Relaxed structures: I4/mmm Ba3In2O6(001) on F-43m ZnTe(100)

2 cells of Ba3In2O6(001) on 2 of ZnTe(100), with [110] along [001]; the film is strained by +2.6% and +2.6% in the plane and −1.8% along its normal. The learned potential PET-MAD placed the film on the substrate, for up to three pairs of terminations. DFT then relaxed up to 6 Å on each side of the interface, with the rest of the substrate held and the rest of the film rigid, and the same atoms of each slab alone.

The interface (18 Ba, 12 In, 36 O, 12 Te and 12 Zn atoms), relaxed in r2SCAN+rVV10:
90
Lattice="4.303 4.303 0 -4.303 4.303 0 0 0 61.44" pbc="T T F"
Zn -0.003 0.005 6.842
Te 0.002 2.439 6.89
Te 0.004 6.177 6.886
Zn -2.15 2.154 8.481
Zn -2.147 6.455 8.479
Te -2.165 4.304 10.017
Te 2.165 4.303 10.016
Zn 0 0 11.541
Zn 0 4.303 11.541
Te 0 2.151 13.063
Te 0 6.455 13.063
Zn -2.151 2.151 14.584
Zn 2.151 2.151 14.584
Te -2.151 4.303 16.105
Te 2.151 4.303 16.105
Zn 0 0 17.627
Zn 0 4.303 17.627
Te -0.003 2.156 19.147
Te -0.003 6.446 19.13
Zn -2.14 6.425 20.653
Zn 2.133 6.425 20.653
Te -2.353 4.285 22.207
Te 2.344 4.285 22.207
Zn -0.005 4.12 23.156
O -0.006 3.891 25.054
O -0.008 7.713 25.157
Ba -2.082 6.2 25.34
Ba 2.07 6.199 25.341
In -0.007 3.909 27.148
In -0.007 8.204 27.117
O -0.007 1.748 27.372
O -2.152 3.884 27.446
O 2.139 3.885 27.447
O -0.007 6.003 27.574
Ba -2.157 6.035 29.242
Ba 2.142 6.035 29.242
O -0.006 1.732 31.017
O -2.161 3.885 31.019
O 2.142 3.885 31.019
O -0.006 6.035 31.017
In -0.009 3.885 31.383
In -0.009 8.188 31.383
Ba -2.161 6.036 33.095
Ba 2.142 6.036 33.095
O -0.009 3.884 33.448
O -0.009 8.187 33.448
O -2.161 6.035 35.609
O 2.142 6.035 35.609
Ba -0.009 3.884 35.962
Ba -0.009 8.187 35.962
In -2.16 6.036 37.674
In 2.143 6.036 37.674
O -0.009 1.734 38.038
O -2.158 3.884 38.038
O 2.146 3.884 38.038
O -0.009 6.037 38.038
Ba -0.008 3.885 39.817
Ba -0.008 8.188 39.817
O -0.009 1.733 41.598
O -2.157 3.884 41.595
O 2.146 3.884 41.595
O -0.009 6.036 41.598
In -2.16 6.036 41.961
In 2.143 6.036 41.961
Ba -0.009 3.885 43.673
Ba -0.009 8.188 43.673
O -2.161 6.036 44.026
O 2.142 6.036 44.026
O -0.01 3.884 46.187
O -0.01 8.187 46.187
Ba -2.161 6.036 46.54
Ba 2.142 6.036 46.54
In -0.009 3.884 48.253
In -0.009 8.187 48.253
O -0.006 1.732 48.616
O -2.161 3.886 48.617
O 2.142 3.886 48.617
O -0.006 6.035 48.616
Ba -2.16 6.035 50.4
Ba 2.143 6.035 50.4
O -0.009 1.734 52.185
O -2.16 3.883 52.186
O 2.143 3.883 52.186
O -0.01 6.037 52.185
In -0.007 3.887 52.557
In -0.007 8.19 52.557
Ba -2.157 6.033 54.254
Ba 2.146 6.033 54.254
O -0.017 3.891 54.6
O -0.017 8.194 54.6

The strained slab of I4/mmm Ba3In2O6(001) alone (18 Ba, 12 In and 36 O atoms), relaxed in r2SCAN+rVV10:
66
Lattice="4.303 4.303 0 -4.303 4.303 0 0 0 43.2" pbc="T T F"
O -0.009 3.516 6.844
O -0.009 8.536 6.844
Ba -2.348 6.025 7.165
Ba 2.336 6.026 7.162
In -0.007 3.889 8.858
In -0.007 8.162 8.858
O -0.007 6.026 9.133
O -2.159 3.875 9.216
O 2.144 3.873 9.216
O -0.008 1.723 9.329
Ba -2.166 6.026 11.016
Ba 2.149 6.026 11.015
O -0.007 1.722 12.791
O -2.162 3.874 12.794
O 2.141 3.874 12.794
O -0.007 6.025 12.791
In -0.01 3.874 13.157
In -0.01 8.177 13.157
Ba -2.162 6.026 14.869
Ba 2.141 6.026 14.869
O -0.01 3.874 15.222
O -0.01 8.177 15.222
O -2.162 6.025 17.383
O 2.141 6.025 17.383
Ba -0.01 3.874 17.736
Ba -0.01 8.177 17.736
In -2.161 6.025 19.449
In 2.142 6.025 19.449
O -0.01 1.724 19.813
O -2.159 3.873 19.812
O 2.144 3.873 19.812
O -0.01 6.027 19.813
Ba -0.009 3.874 21.592
Ba -0.009 8.177 21.592
O -0.01 1.723 23.372
O -2.158 3.874 23.37
O 2.145 3.874 23.37
O -0.01 6.026 23.372
In -2.162 6.026 23.735
In 2.141 6.026 23.735
Ba -0.01 3.874 25.448
Ba -0.01 8.177 25.448
O -2.162 6.025 25.801
O 2.141 6.025 25.801
O -0.011 3.873 27.962
O -0.011 8.176 27.962
Ba -2.162 6.025 28.314
Ba 2.141 6.025 28.314
In -0.01 3.874 30.027
In -0.01 8.177 30.027
O -0.007 1.722 30.39
O -2.162 3.875 30.391
O 2.141 3.875 30.391
O -0.007 6.025 30.39
Ba -2.161 6.025 32.175
Ba 2.142 6.025 32.175
O -0.011 1.724 33.96
O -2.161 3.873 33.96
O 2.142 3.873 33.96
O -0.011 6.027 33.96
In -0.008 3.877 34.332
In -0.008 8.18 34.332
Ba -2.158 6.023 36.029
Ba 2.145 6.023 36.029
O -0.018 3.881 36.375
O -0.018 8.184 36.375

The interface (18 Ba, 12 In, 36 O, 12 Te and 12 Zn atoms), relaxed in r2SCAN+rVV10:
90
Lattice="4.303 4.303 0 -4.303 4.303 0 0 0 64" pbc="T T F"
Te 0.006 6.438 6.617
Zn -1.569 6.461 8.544
Zn 1.576 6.464 8.549
Te -2.152 4.312 9.94
Te 2.153 4.307 9.938
Zn 0 0.021 11.479
Zn 0.001 4.281 11.476
Te 0 2.151 12.99
Te 0 6.455 12.99
Zn -2.151 2.151 14.511
Zn 2.151 2.151 14.511
Te -2.151 4.303 16.033
Te 2.151 4.303 16.033
Zn 0 0 17.554
Zn 0 4.303 17.554
Te 0 2.151 19.075
Te 0 6.455 19.075
Zn -2.126 6.46 20.591
Zn 2.126 6.461 20.591
Te -2.121 4.304 22.129
Te 2.121 4.304 22.129
Zn 0 0.567 23.441
Zn 0 3.518 23.534
Te -0.004 1.938 25.535
O -0.007 0.701 27.877
O -0.008 5.759 27.857
Ba -2.335 3.209 28.135
Ba 2.321 3.208 28.135
In -0.007 1.078 29.899
In -0.007 5.366 29.86
O -0.007 3.222 30.118
O -2.158 5.38 30.22
O 2.143 5.381 30.22
O -0.008 7.534 30.355
Ba -2.164 3.226 32.009
Ba 2.148 3.226 32.009
O -0.006 3.226 33.788
O -2.161 5.378 33.791
O 2.142 5.378 33.791
O -0.006 7.529 33.788
In -0.009 1.075 34.154
In -0.009 5.378 34.154
Ba -2.161 3.226 35.866
Ba 2.142 3.226 35.866
O -0.01 1.075 36.219
O -0.01 5.377 36.219
O -2.162 3.225 38.38
O 2.142 3.225 38.38
Ba -0.009 1.074 38.733
Ba -0.009 5.377 38.733
In -2.161 3.226 40.445
In 2.142 3.226 40.445
O -0.009 3.227 40.81
O -2.158 5.377 40.809
O 2.145 5.377 40.809
O -0.009 7.53 40.81
Ba -0.008 1.075 42.588
Ba -0.008 5.378 42.588
O -0.01 3.226 44.369
O -2.158 5.377 44.367
O 2.146 5.377 44.367
O -0.009 7.529 44.369
In -2.161 3.226 44.732
In 2.142 3.226 44.732
Ba -0.01 1.075 46.444
Ba -0.01 5.378 46.444
O -2.161 3.226 46.797
O 2.142 3.226 46.797
O -0.01 1.074 48.958
O -0.01 5.377 48.958
Ba -2.161 3.226 49.311
Ba 2.142 3.226 49.311
In -0.009 1.074 51.024
In -0.009 5.377 51.024
O -0.006 3.226 51.387
O -2.161 5.379 51.388
O 2.142 5.379 51.388
O -0.006 7.529 51.387
Ba -2.161 3.226 53.171
Ba 2.142 3.226 53.171
O -0.01 3.227 54.957
O -2.16 5.377 54.957
O 2.143 5.377 54.957
O -0.01 7.53 54.957
In -0.007 1.077 55.328
In -0.007 5.38 55.328
Ba -2.158 3.224 57.026
Ba 2.145 3.224 57.026
O -0.018 1.082 57.371
O -0.017 5.385 57.371
